Relaxed structures from a DFT study of an adlayer of tmeda on Ni/Si-terminated NiSi(010) (axes b < a < c)

They can include metastable forms and reference structures, such as a clean host or a free molecule. Learned potentials proposed many of the starting structures, and made any amorphous part.

A slab (C36H96N12Ni60Si60), relaxed in rev-vdW-DF2 with the first 48 atoms held:
264
Lattice="15.2252 0 0 -4.7476 11.3801 0 0 0 27.5" pbc="T T F"
Ni 6.304 1.151 6
Ni 13.917 1.151 6
Ni 0.941 2.584 6
Ni 8.554 2.584 6
Si 3.21 2.788 6
Si 10.822 2.788 6
Si -1.292 3.429 6
Si 6.32 3.429 6
Ni 2.184 4.944 6
Ni 9.797 4.944 6
Ni 4.434 6.378 6
Ni 12.046 6.378 6
Si -0.91 6.582 6
Si 6.702 6.582 6
Si 2.2 7.222 6
Si 9.813 7.222 6
Ni -1.936 8.738 6
Ni 5.677 8.738 6
Ni 0.314 10.171 6
Ni 7.926 10.171 6
Si 2.582 10.375 6
Si 10.195 10.375 6
Si -1.92 11.015 6
Si 5.693 11.015 6
Si 4.785 0.365 7.682
Si 12.397 0.365 7.682
Si 0.283 1.005 7.682
Si 7.895 1.005 7.682
Ni 2.552 1.209 7.682
Ni 10.164 1.209 7.682
Ni 4.801 2.643 7.682
Ni 12.414 2.643 7.682
Si 0.665 4.158 7.682
Si 8.277 4.158 7.682
Si 3.775 4.798 7.682
Si 11.388 4.798 7.682
Ni -1.569 5.003 7.682
Ni 6.044 5.003 7.682
Ni 0.681 6.436 7.682
Ni 8.294 6.436 7.682
Si 4.157 7.952 7.682
Si 11.77 7.952 7.682
Si -0.345 8.592 7.682
Si 7.268 8.592 7.682
Ni 1.924 8.796 7.682
Ni 9.537 8.796 7.682
Ni -3.439 10.229 7.682
Ni 4.174 10.229 7.682
Ni 8.557 2.57 9.34
Si 3.174 2.844 9.303
Si 6.339 3.409 9.327
Si 6.672 6.587 9.322
Si -1.932 10.967 9.324
Ni 6.317 1.128 9.369
Ni 13.905 1.147 9.39
Ni 0.91 2.598 9.362
Si 10.834 2.796 9.359
Si -1.32 3.434 9.382
Ni 9.8 4.934 9.356
Ni 2.166 4.968 9.351
Ni 4.414 6.387 9.364
Ni 12.045 6.362 9.381
Si -0.917 6.541 9.368
Si 9.827 7.222 9.357
Si 2.205 7.255 9.385
Ni -1.935 8.709 9.362
Ni 5.653 8.723 9.37
Ni 0.334 10.15 9.364
Ni 7.919 10.157 9.361
Si 2.609 10.333 9.402
Si 10.19 10.353 9.369
Si 5.655 10.979 9.351
Si 4.724 0.42 10.938
Ni 2.545 1.234 10.893
Ni 4.769 2.685 10.944
Si 12.346 0.388 10.993
Si 0.31 0.971 11.004
Ni 10.145 1.199 10.972
Si 8.241 4.158 10.999
Si 3.785 4.792 11.027
Ni 6.053 4.998 10.978
Ni 0.69 6.431 11.031
Ni 8.276 6.421 10.963
Si 11.764 7.975 11.036
Si 7.297 8.549 11.008
Si -0.285 8.562 11.01
Si 7.9 1 11.053
Ni 12.384 2.659 11.107
Si 0.666 4.173 11.055
Si 11.386 4.764 11.061
Ni -1.549 4.959 11.139
Si 4.187 7.944 11.106
Ni 9.567 8.762 11.085
Ni -3.461 10.25 11.088
Ni 1.984 8.759 11.173
Ni 4.136 10.246 11.183
Ni 13.905 1.072 12.507
Ni 6.188 1.185 12.478
Ni 0.925 2.52 12.527
Ni 12.014 6.359 12.521
Ni -1.918 8.788 12.496
Ni 7.926 10.15 12.49
Ni 0.254 10.211 12.467
Ni 8.444 2.591 12.561
Ni 2.208 4.812 12.593
Ni 9.732 4.853 12.56
Ni 4.477 6.292 12.603
Si -0.963 6.719 12.64
Si 9.827 7.094 12.637
Ni 5.738 8.709 12.572
Si -1.814 11.1 12.6
Si 3.221 2.718 12.698
Si 10.7 2.725 12.698
Si 6.304 3.455 12.678
Si 6.738 6.639 12.702
Si 2.297 7.053 12.701
Si 10.164 10.392 12.74
Si 5.843 11.01 12.655
Si -1.241 3.324 12.753
Si 2.454 10.506 12.767
H -2.765 9.04 14.464
H 9.092 0.609 14.622
H 10.806 4.646 14.744
H 11.081 7.964 14.848
H 0.493 8.675 14.815
H 8.677 9.241 14.765
N 10.635 10.054 14.784
N 2.866 10.472 14.841
H 0.331 0.787 14.853
H 7.43 1.208 14.894
H -2.325 5.744 14.877
H 3.565 8.455 14.9
H 4.834 9.702 14.889
H -2.887 11.29 14.937
H 0.558 3.436 15.011
N -1.534 3.797 15.035
H 0.095 5.153 14.951
C -3.675 8.927 15.084
H 0.855 11.033 15.114
C 8.161 0.439 15.184
H 12.439 2.092 15.249
H 4.329 6.098 15.281
C 3.843 9.443 15.288
C -3.928 11.288 15.292
H 14.182 1.799 15.42
C -0.148 4.181 15.41
H 3.485 4.55 15.502
H 8.916 5.635 15.468
C 9.299 9.849 15.45
H 8.816 10.835 15.515
C 12.791 4.878 15.555
C 1.578 10.365 15.613
C 13.376 2.499 15.657
C 11.311 4.55 15.72
H -1.197 7.581 15.743
C 0.978 8.972 15.76
H 3.435 1.697 15.924
C 3.77 5.478 16.023
H 1.761 8.211 15.977
H 11.148 3.501 16.052
H 6.393 4.946 16.131
H -3.382 8.97 16.144
H 8.357 0.469 16.27
H 5.405 3.473 16.3
H 2.85 6.02 16.3
H 3.881 9.426 16.392
H -3.937 11.308 16.39
H 3.678 0.028 16.529
H -0.05 4.252 16.51
H -2.021 5.173 16.537
C 9.204 5.345 16.491
H 9.748 8.114 16.646
H 1.799 10.782 16.609
H 8.847 4.302 16.663
N 10.651 5.466 16.66
C 3.591 1.084 16.827
H 10.488 1.441 16.832
H 13.301 2.606 16.757
C 5.731 4.383 16.826
C -0.781 7.707 16.752
N -0.038 8.959 16.821
C 9.328 9.12 16.792
H -0.139 6.823 16.974
H 6.202 11.106 16.993
H 8.26 8.97 17.085
H 2.246 3.233 17.203
N 4.559 5.17 17.208
H 8.685 6 17.209
H 4.562 1.39 17.288
H 5.73 6.944 17.39
H -1.61 7.721 17.48
C 10.658 0.628 17.554
H 13.846 0.248 17.666
N 2.472 1.24 17.746
H 6.312 4.083 17.712
C 4.924 6.386 17.927
N 10.089 9.782 17.85
C 11.012 5.173 18.042
H 4.045 7.052 17.952
C 2.305 2.638 18.13
C 0.544 9.111 18.149
H 11.508 0.922 18.212
H 12.08 5.362 18.221
N 9.441 0.373 18.311
H 9.008 2.413 18.319
H 10.8 4.112 18.316
H 1.337 8.351 18.348
H 0.984 10.109 18.288
H 11.173 8.068 18.378
C 9.362 10.891 18.44
H 0.224 2.258 18.495
H -2.048 10.691 18.512
H 5.178 9.726 18.577
H 3.195 3.013 18.684
H 10.434 5.818 18.72
H 7.164 7.888 18.748
H 2.506 5.127 18.795
C 2.631 0.345 18.88
C 1.028 2.873 18.936
N 0.589 4.266 18.913
C 10.562 8.847 18.858
H -0.244 8.99 18.907
H 8.42 10.566 18.937
H 6.972 1.068 18.973
C 9.054 1.579 19.04
H 14.738 0.016 19.187
H -1.428 3.755 19.211
C 4.853 10.59 19.173
C 1.606 5.174 19.423
H 6.158 5.355 19.409
C 5.326 6.093 19.373
H 1.22 6.203 19.404
H 9.74 8.345 19.416
H 3.55 0.562 19.475
H 1.768 0.413 19.558
C -0.659 4.415 19.642
H -1.01 5.456 19.569
H 11.188 9.38 19.59
C 7.689 1.466 19.713
H 3.903 10.321 19.653
H 9.839 1.838 19.79
C 7.029 7.736 19.828
H 5.173 2.229 19.858
H 4.462 5.622 19.867
H 1.164 2.531 19.992
H 5.612 10.757 19.974
N 5.671 7.308 20.115
N 7.18 2.754 20.182
H 7.788 6.988 20.163
H 7.241 8.689 20.336
H 1.895 4.933 20.476
H 7.729 0.738 20.559
C 5.818 2.595 20.67
H -0.556 4.161 20.724
H 9.018 3.586 20.811
H 5.426 3.564 21.01
C 8.025 3.344 21.212
H 5.751 1.876 21.52
C 5.483 7.139 21.547
H 7.566 4.279 21.564
H 4.441 6.86 21.758
H 6.149 6.356 21.982
H 8.156 2.67 22.091
H 5.7 8.086 22.063

A slab (C36H96N12Ni60Si60), relaxed in rev-vdW-DF2 with the first 48 atoms held:
264
Lattice="15.2252 0 0 -4.7476 11.3801 0 0 0 27.5" pbc="T T F"
Ni 6.304 1.151 6
Ni 13.917 1.151 6
Ni 0.941 2.584 6
Ni 8.554 2.584 6
Si 3.21 2.788 6
Si 10.822 2.788 6
Si -1.292 3.429 6
Si 6.32 3.429 6
Ni 2.184 4.944 6
Ni 9.797 4.944 6
Ni 4.434 6.378 6
Ni 12.046 6.378 6
Si -0.91 6.582 6
Si 6.702 6.582 6
Si 2.2 7.222 6
Si 9.813 7.222 6
Ni -1.936 8.738 6
Ni 5.677 8.738 6
Ni 0.314 10.171 6
Ni 7.926 10.171 6
Si 2.582 10.375 6
Si 10.195 10.375 6
Si -1.92 11.015 6
Si 5.693 11.015 6
Si 4.785 0.365 7.682
Si 12.397 0.365 7.682
Si 0.283 1.005 7.682
Si 7.895 1.005 7.682
Ni 2.552 1.209 7.682
Ni 10.164 1.209 7.682
Ni 4.801 2.643 7.682
Ni 12.414 2.643 7.682
Si 0.665 4.158 7.682
Si 8.277 4.158 7.682
Si 3.775 4.798 7.682
Si 11.388 4.798 7.682
Ni -1.569 5.003 7.682
Ni 6.044 5.003 7.682
Ni 0.681 6.436 7.682
Ni 8.294 6.436 7.682
Si 4.157 7.952 7.682
Si 11.77 7.952 7.682
Si -0.345 8.592 7.682
Si 7.268 8.592 7.682
Ni 1.924 8.796 7.682
Ni 9.537 8.796 7.682
Ni -3.439 10.229 7.682
Ni 4.174 10.229 7.682
Si 3.175 2.817 9.307
Si 6.355 3.39 9.302
Ni 2.161 4.958 9.337
Ni 4.42 6.388 9.341
Si 6.702 6.601 9.347
Ni -1.935 8.716 9.328
Ni 0.33 10.152 9.348
Si 10.138 10.357 9.33
Si -1.872 10.984 9.298
Ni 6.31 1.123 9.354
Ni 13.889 1.163 9.365
Ni 0.914 2.599 9.381
Ni 8.566 2.554 9.359
Si 10.841 2.746 9.399
Si -1.317 3.449 9.388
Ni 9.807 4.927 9.38
Ni 12.043 6.359 9.395
Si -0.919 6.555 9.366
Si 2.187 7.229 9.35
Si 9.802 7.21 9.37
Ni 5.658 8.741 9.392
Ni 7.882 10.176 9.4
Si 2.605 10.363 9.383
Si 5.63 11.019 9.401
Ni 2.59 1.189 10.921
Ni 4.797 2.658 10.917
Ni 6.042 4.983 10.927
Ni -3.429 10.231 10.896
Si 4.758 0.374 11.011
Si 12.352 0.413 11.045
Si 0.328 0.941 10.952
Si 8.224 4.166 10.99
Si 3.79 4.79 10.978
Si 11.425 4.758 11.043
Ni 0.664 6.473 11.041
Si 4.099 7.954 11.043
Si 11.765 7.99 11.003
Si 7.304 8.54 11.027
Si -0.361 8.633 11.044
Si 7.855 1.026 11.092
Ni 12.421 2.669 11.136
Si 0.687 4.203 11.055
Ni 8.283 6.443 11.062
Ni 1.905 8.781 11.054
Ni 9.567 8.762 11.106
Ni 10.137 1.167 11.152
Ni -1.52 4.978 11.161
Ni 4.101 10.25 11.179
Ni 1.036 2.479 12.447
Ni 13.958 1.089 12.491
Ni 9.744 4.916 12.493
Ni 4.393 6.319 12.546
Ni 12.015 6.378 12.495
Ni 5.675 8.614 12.506
Ni 7.939 10.154 12.484
Ni 6.171 1.206 12.583
Ni 8.448 2.631 12.571
Si 3.272 2.837 12.608
Ni 2.225 4.889 12.563
Si -0.985 6.766 12.644
Ni -2.019 8.791 12.57
Ni 0.142 10.21 12.618
Si 10.252 10.454 12.646
Si 10.697 2.866 12.671
Si -1.071 3.32 12.722
Si 6.317 3.496 12.704
Si 6.635 6.511 12.67
Si 2.241 7.167 12.727
Si 9.896 7.157 12.731
Si 2.355 10.469 12.659
Si 5.763 10.874 12.734
Si -2.011 11.08 12.694
H 0.906 4.371 14.582
H 8.077 0.251 14.774
H 9.166 1.667 14.77
N -1.082 3.73 14.84
H 12.698 5.264 14.763
H 7.563 7.689 14.848
H 11.736 7.724 14.777
H 8.502 9.208 14.784
H 4.226 9.401 14.812
N 5.395 11.162 14.829
H 7.492 11.228 14.821
H 12.034 3.619 14.904
H -0.254 5.665 14.917
N 9.652 7.439 14.884
H 13.633 1.689 14.995
H 8.647 5.583 14.953
H 11.44 1.388 15.124
H 4.452 5.41 15.127
H 5.964 9.139 15.131
H 10.807 9.178 15.123
C 9.003 0.664 15.197
H 0.13 2.035 15.233
C 0.041 4.646 15.219
H 10.41 5.481 15.197
H 4.252 1.62 15.255
C 12.834 4.288 15.259
C 8.443 8.211 15.252
C 5.109 9.795 15.338
C 11.418 0.32 15.394
C 9.512 6.067 15.432
C 10.894 8.111 15.384
H 2.539 2.02 15.524
C -0.885 2.394 15.454
H 1.418 9.695 15.731
H 6.267 4.338 15.95
C 3.552 2.041 15.995
H 4.924 6.887 16.023
C 4.342 5.936 16.089
H 3.828 3.087 16.198
H 3.28 6.198 16.21
H -0.862 10.852 16.169
H 8.921 0.709 16.292
H 8.376 8.29 16.349
H 12.806 4.393 16.354
H 2.244 8.259 16.376
H 4.881 9.839 16.412
H 14.174 2.453 16.542
H 9.352 6.114 16.522
H -2.567 11.192 16.577
C 0.516 4.589 16.667
H 1.392 5.279 16.732
H -1.197 6.626 16.676
C 1.702 9.175 16.662
H 10.588 2.561 16.77
C 11.257 7.9 16.85
C 11.703 0.091 16.875
H 6.296 0.406 16.91
H 0.913 3.586 16.885
H 9.905 10.191 16.878
H 12.759 0.422 17.035
C 6.181 4.719 16.983
H 6.838 5.623 17.029
H 11.447 6.829 17.028
H -2.989 8.416 17.002
C -1.517 11.263 16.952
H 6.946 10.391 17.09
N 3.607 1.263 17.223
N 4.784 5.092 17.189
H 0.761 8.879 17.177
H 7.635 3.206 17.443
N 2.555 10.033 17.46
N -0.485 4.909 17.686
C -0.835 6.323 17.669
N 10.813 0.745 17.832
C 10.901 2.197 17.759
N 10.268 8.34 17.833
C 1.921 11.286 17.818
H 5.959 2.801 17.906
C 6.7 3.618 17.903
H 0.033 6.971 17.922
C 10.154 9.796 17.874
H -1.435 10.647 17.858
H 1.712 1.807 18.033
H 11.935 2.568 17.958
H 3.987 8.66 18.085
H -4.132 10.28 18.217
H 7.413 0.567 18.29
C 2.804 1.882 18.269
H 3.061 2.954 18.278
H -1.634 6.517 18.401
H 10.229 2.64 18.507
C 4.537 5.747 18.464
H 3.464 5.977 18.548
C 3.265 9.368 18.537
H 1.058 11.17 18.506
H 5.101 6.708 18.557
H 9.343 10.079 18.563
H 7.804 5.897 18.877
H 0.189 3.44 19.031
C -0.014 4.52 19.008
H 9.002 4.577 19.041
H 1.915 7.748 19.011
H 10.631 6.723 19.128
H 3.868 10.13 19.058
C 11.116 0.29 19.181
C 10.6 7.824 19.153
H 6.271 10.575 19.239
N 6.949 4.012 19.294
H 0.921 5.052 19.304
H 4.84 5.099 19.295
C 8.03 4.972 19.426
H 12.15 0.564 19.5
H 11.585 8.193 19.521
C 2.476 8.528 19.553
H 4.107 0.928 19.664
H 0.393 1.235 19.725
C 3.067 1.292 19.657
H -0.787 4.746 19.758
H 10.41 0.741 19.895
H 8.092 2.281 19.852
H 9.829 8.131 19.876
N 2.188 0.175 20.017
H 6.317 2.166 20.063
C 7.174 2.852 20.136
H 3.229 7.987 20.183
H 3.001 2.096 20.428
N 1.52 9.232 20.407
C 0.897 0.636 20.497
H 8.164 5.233 20.486
H 0.26 7.559 20.59
H -0.982 10.291 20.556
H 2.626 11.016 20.627
H -4.493 11.154 20.729
C -1.923 10.671 20.979
H 7.283 3.166 21.184
C 0.812 8.261 21.232
H -2.583 9.816 21.194
C 2.16 10.236 21.244
H 0.988 1.263 21.416
H 1.506 7.67 21.874
H 0.095 8.772 21.89
H 2.946 9.798 21.905
H 1.405 10.716 21.884
H -1.696 11.177 21.948
